Relaxed structures from a DFT study of these cases:
- tetrakis(dimethylamido)hafnium adsorbed on a full inhibitor layer of acetylacetone (enol) (bound by Hacac → C5H7O2* + ½ H2; 2.7 per nm²) on bare Cu(111)
- the reaction [C5H7O2]* + Hf(NMe2)4 → NMe2* + [C5H7O2]Hf(NMe2)3* (Hf(NMe2)4 = tetrakis(dimethylamido)hafnium) at a full inhibitor layer of acetylacetone (enol) (bound by Hacac → C5H7O2* + ½ H2; 2.7 per nm²) on bare Cu(111)
- tetrakis(dimethylamido)hafnium adsorbed on a full inhibitor layer of acetylacetone (enol) (bound by Hacac → C5H7O2* + ½ H2; 2.7 per nm²), less one molecule per cell, on bare Cu(111)
- the reaction [C5H7O2]* + Hf(NMe2)4 → NMe2* + [C5H7O2]Hf(NMe2)3* (Hf(NMe2)4 = tetrakis(dimethylamido)hafnium) at a full inhibitor layer of acetylacetone (enol) (bound by Hacac → C5H7O2* + ½ H2; 2.7 per nm²), less one molecule per cell, on bare Cu(111)
- the reaction Hf(NMe2)4 → Hf(NMe2)3* + NMe2* (Hf(NMe2)4 = tetrakis(dimethylamido)hafnium) at a full inhibitor layer of acetylacetone (enol) (bound by Hacac → C5H7O2* + ½ H2; 2.7 per nm²), less one molecule per cell, on bare Cu(111)
- the reaction Hf(NMe2)4 → C8H23HfN4* + H* (by C-H scission; Hf(NMe2)4 = tetrakis(dimethylamido)hafnium) at a full inhibitor layer of acetylacetone (enol) (bound by Hacac → C5H7O2* + ½ H2; 2.7 per nm²), less one molecule per cell, on bare Cu(111)

They can include metastable forms and reference structures, such as a clean host or a free molecule. Learned potentials proposed many of the starting structures, and made any amorphous part.

A slab (C28Cu108H52HfN4O8), relaxed in r2SCAN+rVV10 with the first 54 atoms held:
201
Lattice="13.0813 0 0 -6.5407 11.3288 0 0 0 30" pbc="T T F"
Cu 2.907 0 6
Cu 7.267 0 6
Cu 11.628 0 6
Cu 0.727 1.259 6
Cu 5.087 1.259 6
Cu 9.448 1.259 6
Cu -1.454 2.518 6
Cu 2.907 2.518 6
Cu 7.267 2.518 6
Cu 0.727 3.776 6
Cu 5.087 3.776 6
Cu 9.448 3.776 6
Cu -1.454 5.035 6
Cu 2.907 5.035 6
Cu 7.267 5.035 6
Cu -3.634 6.294 6
Cu 0.727 6.294 6
Cu 5.087 6.294 6
Cu -1.454 7.553 6
Cu 2.907 7.553 6
Cu 7.267 7.553 6
Cu -3.634 8.811 6
Cu 0.727 8.811 6
Cu 5.087 8.811 6
Cu -5.814 10.07 6
Cu -1.453 10.07 6
Cu 2.907 10.07 6
Cu 1.454 0 8.056
Cu 5.814 0 8.056
Cu 10.174 0 8.056
Cu -0.727 1.259 8.056
Cu 3.634 1.259 8.056
Cu 7.994 1.259 8.056
Cu 1.454 2.518 8.056
Cu 5.814 2.518 8.056
Cu 10.174 2.518 8.056
Cu -0.727 3.776 8.056
Cu 3.634 3.776 8.056
Cu 7.994 3.776 8.056
Cu -2.907 5.035 8.056
Cu 1.454 5.035 8.056
Cu 5.814 5.035 8.056
Cu -0.727 6.294 8.056
Cu 3.634 6.294 8.056
Cu 7.994 6.294 8.056
Cu -2.907 7.553 8.056
Cu 1.454 7.553 8.056
Cu 5.814 7.553 8.056
Cu -5.087 8.811 8.056
Cu -0.727 8.811 8.056
Cu 3.634 8.811 8.056
Cu -2.907 10.07 8.056
Cu 1.454 10.07 8.056
Cu 5.814 10.07 8.056
Cu 2.148 1.242 10.112
Cu 10.905 1.224 10.095
Cu 6.538 1.263 10.103
Cu -0.002 2.493 10.089
Cu 4.347 2.494 10.074
Cu 8.703 2.518 10.089
Cu 2.175 3.757 10.078
Cu 6.538 3.763 10.1
Cu 10.88 3.764 10.078
Cu 0 5.034 10.101
Cu 4.358 5.037 10.098
Cu 8.714 5.031 10.114
Cu -2.201 6.287 10.121
Cu 2.149 6.271 10.098
Cu 6.533 6.291 10.137
Cu 0.002 7.528 10.117
Cu 4.354 7.537 10.073
Cu 8.707 7.533 10.138
Cu -2.174 8.796 10.109
Cu 2.174 8.817 10.113
Cu 6.544 8.8 10.096
Cu -0.011 10.048 10.096
Cu -4.364 10.059 10.08
Cu 4.364 10.064 10.13
Cu -2.173 11.302 10.099
Cu 2.177 11.305 10.088
Cu 6.531 11.317 10.158
Cu 2.927 0.021 12.105
Cu 7.262 0.008 12.103
Cu 9.428 1.248 12.061
Cu 5.075 1.251 12.134
Cu 2.894 2.5 12.124
Cu 11.61 2.524 12.069
Cu 0.726 3.742 12.097
Cu 5.042 3.735 12.088
Cu 9.492 3.739 12.13
Cu -1.45 4.984 12.096
Cu 2.884 4.983 12.104
Cu 7.208 5.038 12.115
Cu -1.479 7.483 12.124
Cu 2.878 7.514 12.063
Cu -3.601 8.832 12.097
Cu 0.767 8.807 12.132
Cu 5.073 8.768 12.067
Cu -5.788 10.059 12.115
Cu 0.744 1.278 12.235
Cu 7.234 2.462 12.178
Cu 5.005 6.228 12.172
Cu 0.725 6.253 12.22
Cu 9.446 6.261 12.202
Cu 7.277 7.536 12.177
Cu 2.873 10.046 12.19
Cu -1.462 10.109 12.173
Cu 5.074 11.315 12.214
O 7.997 3.868 13.671
O -0.693 8.704 13.668
O 5.695 7.474 13.769
O -5.212 9.209 13.904
O 3.989 10.4 13.919
O -0.35 0.743 13.967
O 0.725 6.181 14.221
O 9.275 6.501 14.171
H 5.342 3.534 14.374
H 3.942 4.556 14.681
H -0.457 3.316 14.787
H 3.349 7.595 14.817
H 8.273 1.664 14.913
C 8.236 3.762 14.943
C 5.433 7.95 14.938
H 1.58 10.833 14.92
C 12.145 1.262 14.976
H 4.334 1.453 15.011
C -0.617 8.782 14.959
C 3.678 11.013 14.998
H 2.82 2.337 15.112
C 7.393 9.476 15.057
H -2.256 10.111 15.133
C 4.804 4.078 15.178
H -0.695 10.889 15.205
H -4.548 11.26 15.181
C 9.212 6.054 15.339
C 0.63 6.634 15.385
C 10.977 0.727 15.544
H 6.768 2.333 15.538
C -0.346 2.519 15.537
C 7.856 2.452 15.546
H 5.48 4.861 15.535
C -1.247 10.004 15.543
C 4.146 7.518 15.566
C 6.258 8.859 15.599
C 2.385 10.603 15.631
C 3.703 2.037 15.702
H 0.727 2.388 15.692
C 8.792 4.755 15.727
C 0.008 7.849 15.77
H 2.356 9.523 15.767
H 4.196 6.471 15.871
C -4.977 10.525 15.863
H -3.239 7.968 16.037
H 1.95 5.098 16.077
N 4.404 3.185 16.235
H 10.591 1.211 16.432
H 3.899 8.122 16.438
H -4.163 10.066 16.432
H 3.364 1.373 16.505
H -0.827 2.831 16.463
C 1.197 5.771 16.489
C -3.447 6.984 16.451
H 8.213 2.343 16.569
H 5.928 9.204 16.571
H -1.278 9.988 16.633
H -5.647 11.018 16.569
H 2.192 11.106 16.577
H 8.897 4.523 16.781
H 0.004 8.066 16.832
H 0.393 5.163 16.914
H -2.539 6.605 16.929
H 8.858 7.055 17.216
H 1.628 6.363 17.299
H 6.102 6.711 17.462
H 6.761 5.081 17.585
H 1.789 3.339 17.699
H 7.089 0.655 17.86
H 5.331 0.68 18.028
Hf 4.699 3.421 18.247
C 6.241 5.867 18.152
H 1.323 1.776 18.383
C 6.268 0.931 18.54
C 1.756 2.761 18.626
N 4.989 5.373 18.692
H 4.025 7.247 18.821
N 6.295 2.332 18.901
H 6.93 6.195 18.947
H 8.405 2.502 18.979
N 3.08 2.638 19.2
H 1.056 3.265 19.31
H 6.337 0.279 19.425
C 4.273 6.375 19.444
C 7.507 2.696 19.591
H 7.5 3.757 19.848
H 3.343 5.961 19.837
H 2.69 0.802 20.177
H 4.866 6.745 20.294
C 3.077 1.811 20.388
H 7.632 2.126 20.524
H 4.088 1.71 20.786
H 2.443 2.24 21.177

A slab (C28Cu108H52HfN4O8), relaxed in r2SCAN+rVV10 with the first 54 atoms held:
201
Lattice="13.0813 0 0 -6.5407 11.3288 0 0 0 30" pbc="T T F"
Cu 2.907 0 6
Cu 7.267 0 6
Cu 11.628 0 6
Cu 0.727 1.259 6
Cu 5.087 1.259 6
Cu 9.448 1.259 6
Cu -1.454 2.518 6
Cu 2.907 2.518 6
Cu 7.267 2.518 6
Cu 0.727 3.776 6
Cu 5.087 3.776 6
Cu 9.448 3.776 6
Cu -1.454 5.035 6
Cu 2.907 5.035 6
Cu 7.267 5.035 6
Cu -3.634 6.294 6
Cu 0.727 6.294 6
Cu 5.087 6.294 6
Cu -1.454 7.553 6
Cu 2.907 7.553 6
Cu 7.267 7.553 6
Cu -3.634 8.811 6
Cu 0.727 8.811 6
Cu 5.087 8.811 6
Cu -5.814 10.07 6
Cu -1.453 10.07 6
Cu 2.907 10.07 6
Cu 1.454 0 8.056
Cu 5.814 0 8.056
Cu 10.174 0 8.056
Cu -0.727 1.259 8.056
Cu 3.634 1.259 8.056
Cu 7.994 1.259 8.056
Cu 1.454 2.518 8.056
Cu 5.814 2.518 8.056
Cu 10.174 2.518 8.056
Cu -0.727 3.776 8.056
Cu 3.634 3.776 8.056
Cu 7.994 3.776 8.056
Cu -2.907 5.035 8.056
Cu 1.454 5.035 8.056
Cu 5.814 5.035 8.056
Cu -0.727 6.294 8.056
Cu 3.634 6.294 8.056
Cu 7.994 6.294 8.056
Cu -2.907 7.553 8.056
Cu 1.454 7.553 8.056
Cu 5.814 7.553 8.056
Cu -5.087 8.811 8.056
Cu -0.727 8.811 8.056
Cu 3.634 8.811 8.056
Cu -2.907 10.07 8.056
Cu 1.454 10.07 8.056
Cu 5.814 10.07 8.056
Cu 4.353 5.029 10.044
Cu 2.158 1.23 10.129
Cu 10.905 1.238 10.09
Cu 6.534 1.261 10.096
Cu 0 2.494 10.103
Cu 4.354 2.516 10.082
Cu 8.692 2.511 10.093
Cu 2.177 3.768 10.089
Cu 6.536 3.764 10.142
Cu 10.898 3.766 10.068
Cu -0.007 5.026 10.071
Cu 8.708 5.028 10.094
Cu -2.186 6.278 10.075
Cu 2.188 6.281 10.128
Cu 6.539 6.285 10.135
Cu 8.699 7.545 10.121
Cu 0.008 7.555 10.115
Cu -2.196 8.795 10.092
Cu 2.168 8.771 10.143
Cu 6.527 8.798 10.138
Cu 0.007 10.042 10.096
Cu -4.372 10.052 10.109
Cu 4.36 10.056 10.093
Cu -2.198 11.312 10.087
Cu 2.17 11.318 10.068
Cu 6.538 11.315 10.13
Cu 4.341 7.546 10.164
Cu 11.578 0.044 12.131
Cu 5.069 1.249 12.096
Cu 9.434 1.251 12.082
Cu 2.9 2.5 12.11
Cu 11.593 2.54 12.109
Cu 9.469 3.742 12.079
Cu 0.718 3.793 12.107
Cu 5.054 3.758 12.132
Cu -1.458 5.01 12.119
Cu 2.902 4.979 12.149
Cu 0.683 6.246 12.106
Cu 5.078 6.233 12.132
Cu -3.604 6.257 12.112
Cu -1.461 7.508 12.105
Cu -3.58 8.738 12.144
Cu -1.443 10.061 12.081
Cu 2.86 10.087 12.066
Cu 7.259 10.067 12.127
Cu 0.713 11.326 12.081
Cu 2.948 0.013 12.161
Cu 0.694 1.31 12.202
Cu 7.253 2.486 12.22
Cu 7.314 4.992 12.18
Cu 7.258 7.516 12.187
Cu 0.692 8.803 12.248
Cu 5.015 8.788 12.174
Cu 2.841 7.528 12.265
H 4.385 4.987 13.09
O -4.333 10.049 13.645
O 5.424 10.176 13.774
O 7.075 7.731 14.148
O 0.496 1.151 14.17
O 2.802 7.078 14.219
O 0.706 9.091 14.24
O 7.147 2.406 14.304
O 8.17 5.014 14.384
H 8.927 0.372 14.504
H -2.223 5.217 14.583
H -1.864 8.682 14.887
C -4.297 10.07 14.941
H 4.755 3.488 14.955
H 2.44 4.485 14.986
C 5.032 10.466 14.968
C 8.052 2.168 15.135
H 6.251 4.587 15.107
C 2.035 6.568 15.087
C 0.208 8.284 15.087
H 3.142 9.497 15.084
H -2.523 11.226 15.093
H 2.526 0.808 15.234
C -0.252 1.29 15.176
C 8.972 4.514 15.191
H -0.303 3.409 15.264
C 7.347 8.047 15.326
H 7.476 0.135 15.447
C 8.387 0.735 15.394
C 5.602 3.837 15.548
C -2.851 5.278 15.487
C 0.794 7.08 15.501
H 4.488 8.474 15.46
C -3.526 11.204 15.533
C 11.92 0.316 15.63
H -3.088 6.336 15.621
C 4.107 9.485 15.607
C 2.519 5.292 15.727
C -1.111 8.684 15.687
C -4.917 9.128 15.745
C 8.787 3.207 15.815
C -0.101 2.575 15.947
H 3.577 5.403 15.972
H 5.81 6.748 16.046
H -1.044 9.709 16.059
H 9.02 0.575 16.262
H 0.936 2.684 16.275
H 9.684 2.844 16.325
H -2.29 4.895 16.335
H 0.262 6.511 16.253
C 6.742 7.18 16.408
H -1.441 8.022 16.488
H 11.458 0.484 16.596
H 4.06 2.24 16.562
H 1.954 5.018 16.618
H 7.438 6.358 16.615
H -3.46 11.142 16.619
N 5.827 3.39 16.721
H 3.947 9.685 16.667
H -0.763 2.64 16.811
H -4.81 9.264 16.814
C 4.916 2.366 17.228
H 5.447 1.414 17.312
H 6.572 7.721 17.339
H 4.752 5.242 17.943
Hf 7.707 3.674 18.038
H 9.801 1.396 18.134
H 4.57 2.649 18.224
H -3.2 6.836 18.151
H -1.678 4.842 18.306
H 8.814 0.005 18.582
H 10.69 3.258 18.64
N 9.299 4.847 18.598
H 8.243 6.649 18.803
C 9.089 1.028 18.876
C -2.463 4.322 18.879
C 9.263 6.27 18.866
N 7.92 1.882 18.96
C 5.063 5.31 18.983
N 6.334 4.658 19.192
H 5.11 6.377 19.249
H 6.626 0.362 19.649
H 4.271 4.866 19.608
H 9.615 0.967 19.84
C 6.985 1.359 19.94
H -2.206 4.436 19.943
H -3.434 6.492 19.873
H 6.121 2.017 20.041
C 6.742 4.792 20.583
H 7.701 4.299 20.763
H 7.455 1.259 20.93
H 6.852 5.848 20.873
H 6.001 4.342 21.26

A slab (C28Cu108H52HfN4O8), relaxed in r2SCAN+rVV10 with the first 54 atoms held:
201
Lattice="13.0813 0 0 -6.5407 11.3288 0 0 0 30" pbc="T T F"
Cu 2.907 0 6
Cu 7.267 0 6
Cu 11.628 0 6
Cu 0.727 1.259 6
Cu 5.087 1.259 6
Cu 9.448 1.259 6
Cu -1.454 2.518 6
Cu 2.907 2.518 6
Cu 7.267 2.518 6
Cu 0.727 3.776 6
Cu 5.087 3.776 6
Cu 9.448 3.776 6
Cu -1.454 5.035 6
Cu 2.907 5.035 6
Cu 7.267 5.035 6
Cu -3.634 6.294 6
Cu 0.727 6.294 6
Cu 5.087 6.294 6
Cu -1.454 7.553 6
Cu 2.907 7.553 6
Cu 7.267 7.553 6
Cu -3.634 8.811 6
Cu 0.727 8.811 6
Cu 5.087 8.811 6
Cu -5.814 10.07 6
Cu -1.453 10.07 6
Cu 2.907 10.07 6
Cu 1.454 0 8.056
Cu 5.814 0 8.056
Cu 10.174 0 8.056
Cu -0.727 1.259 8.056
Cu 3.634 1.259 8.056
Cu 7.994 1.259 8.056
Cu 1.454 2.518 8.056
Cu 5.814 2.518 8.056
Cu 10.174 2.518 8.056
Cu -0.727 3.776 8.056
Cu 3.634 3.776 8.056
Cu 7.994 3.776 8.056
Cu -2.907 5.035 8.056
Cu 1.454 5.035 8.056
Cu 5.814 5.035 8.056
Cu -0.727 6.294 8.056
Cu 3.634 6.294 8.056
Cu 7.994 6.294 8.056
Cu -2.907 7.553 8.056
Cu 1.454 7.553 8.056
Cu 5.814 7.553 8.056
Cu -5.087 8.811 8.056
Cu -0.727 8.811 8.056
Cu 3.634 8.811 8.056
Cu -2.907 10.07 8.056
Cu 1.454 10.07 8.056
Cu 5.814 10.07 8.056
Cu 4.335 -0.001 10.109
Cu 2.19 1.228 10.126
Cu 10.89 1.224 10.12
Cu 6.529 1.255 10.073
Cu -0.001 2.52 10.103
Cu 4.363 2.541 10.135
Cu 8.705 2.499 10.079
Cu 2.15 3.758 10.113
Cu 6.508 3.767 10.143
Cu 10.898 3.771 10.086
Cu -0.005 5.013 10.122
Cu 4.365 4.996 10.109
Cu 8.704 5.02 10.067
Cu -2.176 6.28 10.092
Cu 2.176 6.292 10.111
Cu 6.553 6.292 10.1
Cu -0.008 7.524 10.08
Cu 4.354 7.538 10.087
Cu 8.715 7.558 10.093
Cu -2.19 8.789 10.119
Cu 2.187 8.799 10.081
Cu 6.539 8.803 10.103
Cu -4.357 10.07 10.116
Cu -0.012 10.064 10.054
Cu 4.36 10.062 10.122
Cu 2.179 11.308 10.098
Cu 6.515 11.316 10.12
Cu 0.699 8.822 12.043
Cu 9.403 1.249 12.143
Cu 0.72 1.258 12.098
Cu 5.11 1.256 12.092
Cu 2.914 2.508 12.113
Cu 7.261 2.493 12.117
Cu 11.593 2.488 12.082
Cu 9.417 3.756 12.074
Cu -1.518 4.964 12.129
Cu 2.914 5.014 12.08
Cu 7.286 5.014 12.136
Cu 0.758 6.288 12.122
Cu 5.108 6.254 12.067
Cu 9.424 6.253 12.066
Cu 2.882 7.503 12.139
Cu -1.467 7.572 12.145
Cu -3.575 8.788 12.14
Cu 5.096 8.776 12.097
Cu -5.84 10.113 12.099
Cu -1.431 10.067 12.092
Cu 2.854 10.09 12.121
Cu 0.7 11.324 12.082
Cu 0.714 3.754 12.231
Cu 7.24 7.481 12.156
Cu 2.915 0.001 12.264
Cu 5.055 11.326 12.264
Cu 5.164 3.771 12.481
O -0.797 6.271 13.636
O 7.952 8.822 13.585
O 3.5 8.745 13.693
H 3.318 5.274 14.11
H 2.981 2.994 14.231
O 0.554 3.813 14.239
O -3.266 10.957 14.262
O 5.186 10.991 14.293
H 4.319 1.85 14.54
N 4.905 3.89 14.529
H 10.632 3.868 14.549
H 4.847 6.01 14.649
H 5.685 8.237 14.618
H 0.978 10.139 14.576
H 9.281 0.476 14.744
H 11.066 2.14 14.733
H 1.375 7.796 14.727
C 3.927 2.83 14.796
O 8.127 3.569 14.847
C 4.199 5.138 14.786
C 7.647 8.947 14.85
H -0.717 10.656 14.768
C 8.537 1.252 14.857
C 8.951 2.596 14.909
C -0.836 6.368 14.935
H -2.506 7.673 15.043
C 3.194 8.859 14.954
C 10.399 2.936 15.069
H 8.803 5.774 15.076
H -0.954 8.472 15.055
C 7.228 0.86 15.18
C 0.296 10.746 15.169
H 6.797 7.042 15.274
C 6.521 8.1 15.309
C 0.358 4.217 15.409
C -1.491 7.605 15.448
C -3.679 10.651 15.412
C 2.176 7.894 15.467
C 4.781 10.731 15.453
O 6.341 1.666 15.601
H 2.621 6.902 15.569
C -4.752 9.777 15.712
H 3.784 5.15 15.8
C -0.295 5.423 15.781
C 3.781 9.781 15.794
H 3.636 2.823 15.859
H 1.242 2.413 16.143
H 10.573 3.115 16.138
C 8.779 5.991 16.146
H -0.321 0.768 16.247
H 0.285 10.376 16.2
H 4.433 0.495 16.303
H 8.813 7.08 16.281
H 6.203 8.336 16.323
Hf 6.565 3.676 16.389
H 1.764 8.191 16.43
C 0.86 3.352 16.539
H -1.527 7.65 16.536
C 11.922 0.173 16.601
H 9.715 5.6 16.585
C -2.989 11.265 16.605
N 7.608 5.434 16.791
H -0.387 5.612 16.844
H -5.039 9.718 16.755
H 3.483 9.75 16.836
H 11.163 0.832 17.035
H 2.864 0.615 17.12
H 1.668 3.865 17.068
H 0.068 3.161 17.267
H -2.716 10.491 17.327
H 5.71 10.828 17.395
H 4.759 6.206 17.48
N 4.961 4.123 17.67
N 7.692 2.572 17.781
H 8.269 0.535 17.91
H 6.523 0.814 17.852
H 3.261 5.373 17.939
H 9.189 4.03 18.038
H 7.195 7.099 18.048
C 4.361 5.372 18.063
C 7.498 6.041 18.109
C 7.461 1.219 18.232
H 4.883 2.089 18.217
H 9.733 2.363 18.29
C 8.887 3.062 18.432
H 3.377 2.967 18.485
C 4.477 3.057 18.519
H 8.469 6.026 18.628
H 6.785 5.51 18.736
H 4.545 5.595 19.128
H 7.425 1.164 19.332
H 8.758 3.162 19.523
H 4.754 3.211 19.576

A slab (C20Cu108H28O8), relaxed in r2SCAN+rVV10 with the first 54 atoms held:
164
Lattice="13.0813 0 0 -6.5407 11.3288 0 0 0 25" pbc="T T F"
Cu 2.907 0 6
Cu 7.267 0 6
Cu 11.628 0 6
Cu 0.727 1.259 6
Cu 5.087 1.259 6
Cu 9.448 1.259 6
Cu -1.454 2.518 6
Cu 2.907 2.518 6
Cu 7.267 2.518 6
Cu 0.727 3.776 6
Cu 5.087 3.776 6
Cu 9.448 3.776 6
Cu -1.454 5.035 6
Cu 2.907 5.035 6
Cu 7.267 5.035 6
Cu -3.634 6.294 6
Cu 0.727 6.294 6
Cu 5.087 6.294 6
Cu -1.454 7.553 6
Cu 2.907 7.553 6
Cu 7.267 7.553 6
Cu -3.634 8.811 6
Cu 0.727 8.811 6
Cu 5.087 8.811 6
Cu -5.814 10.07 6
Cu -1.453 10.07 6
Cu 2.907 10.07 6
Cu 1.454 0 8.056
Cu 5.814 0 8.056
Cu 10.174 0 8.056
Cu -0.727 1.259 8.056
Cu 3.634 1.259 8.056
Cu 7.994 1.259 8.056
Cu 1.454 2.518 8.056
Cu 5.814 2.518 8.056
Cu 10.174 2.518 8.056
Cu -0.727 3.776 8.056
Cu 3.634 3.776 8.056
Cu 7.994 3.776 8.056
Cu -2.907 5.035 8.056
Cu 1.454 5.035 8.056
Cu 5.814 5.035 8.056
Cu -0.727 6.294 8.056
Cu 3.634 6.294 8.056
Cu 7.994 6.294 8.056
Cu -2.907 7.553 8.056
Cu 1.454 7.553 8.056
Cu 5.814 7.553 8.056
Cu -5.087 8.811 8.056
Cu -0.727 8.811 8.056
Cu 3.634 8.811 8.056
Cu -2.907 10.07 8.056
Cu 1.454 10.07 8.056
Cu 5.814 10.07 8.056
Cu 8.719 0.002 10.097
Cu 2.165 1.241 10.109
Cu 6.537 1.254 10.098
Cu 10.893 1.258 10.125
Cu -0.022 2.509 10.123
Cu 4.361 2.505 10.079
Cu 8.701 2.499 10.118
Cu 2.155 3.756 10.098
Cu 6.545 3.751 10.107
Cu 10.889 3.756 10.092
Cu 0.008 5.013 10.12
Cu 4.359 5.016 10.065
Cu 8.718 5.013 10.088
Cu -2.181 6.307 10.1
Cu 2.169 6.283 10.094
Cu 6.535 6.296 10.094
Cu -0.016 7.54 10.13
Cu 4.341 7.536 10.1
Cu 8.69 7.543 10.092
Cu -2.172 8.787 10.103
Cu 2.164 8.785 10.096
Cu 6.542 8.807 10.122
Cu 0.003 10.049 10.09
Cu -4.373 10.067 10.107
Cu 4.361 10.071 10.098
Cu -2.202 11.315 10.098
Cu 6.537 11.304 10.129
Cu 5.071 1.245 12.117
Cu 0.778 1.271 12.1
Cu 2.951 2.508 12.101
Cu 5.074 3.768 12.115
Cu 9.403 3.809 12.114
Cu 2.945 4.997 12.08
Cu 7.244 5.023 12.113
Cu -1.472 5.052 12.073
Cu 0.707 6.231 12.119
Cu 5.079 6.245 12.104
Cu 9.422 6.275 12.103
Cu -3.609 8.758 12.055
Cu 5.034 8.781 12.1
Cu -1.452 10.071 12.098
Cu 2.889 10.061 12.107
Cu 0.704 11.292 12.104
Cu 9.389 1.206 12.157
Cu 7.22 2.51 12.194
Cu 11.591 2.579 12.159
Cu 0.741 3.764 12.214
Cu 2.949 7.522 12.151
Cu 7.257 7.487 12.187
Cu 0.701 8.853 12.152
Cu 7.262 9.995 12.184
Cu -3.584 11.323 12.179
Cu 5.035 11.261 12.152
Cu -1.467 7.536 12.258
O -0.622 1.091 13.615
O 1.495 7.455 13.636
O 9.956 2.67 13.803
O -4.656 10.702 13.829
O 6.792 8.46 13.965
O 7.196 1.996 14.13
O 0.994 3.42 14.184
O -1.319 7.653 14.28
H -2.27 5.163 14.659
C -0.549 0.961 14.903
C 9.714 3.371 14.863
H 3.421 6.2 14.921
C 1.594 7.273 14.919
C -4.299 10.332 15
H 5.345 10.275 14.989
C 7.306 2.754 15.138
H 3.598 7.931 15.123
C 7.352 8.303 15.101
H -2.24 10.801 15.109
H 10.618 0.137 15.241
H -1.299 3.798 15.192
H 7.516 6.199 15.216
C 1.05 2.852 15.304
H 5.393 3.631 15.25
C -2.267 4.28 15.316
H 3.237 0.837 15.412
C 2.985 7.073 15.423
C -0.855 7.477 15.431
C 8.498 3.384 15.543
C 5.119 11.226 15.482
C -3.169 11.101 15.612
C 0.282 1.73 15.703
C -4.851 9.235 15.671
H 5.995 6.825 15.825
C 7.071 7.009 15.807
C 0.508 7.269 15.773
C 6.039 3.028 15.902
H 2.97 3.574 15.853
H 5.514 2.089 16.087
H -2.817 7.209 16.232
C 1.982 3.479 16.311
H -2.401 4.614 16.344
H 8.449 4.005 16.429
H 1.633 4.493 16.527
H 3.03 6.942 16.503
C -1.839 7.538 16.576
H 5.236 11.126 16.559
H 0.336 1.452 16.748
H -4.469 9.021 16.66
H -3.071 10.923 16.683
H 6.203 3.561 16.838
H 7.475 6.979 16.819
H 0.723 7.129 16.824
H -1.933 8.579 16.899
H 2.058 2.912 17.238
H -1.513 6.949 17.433
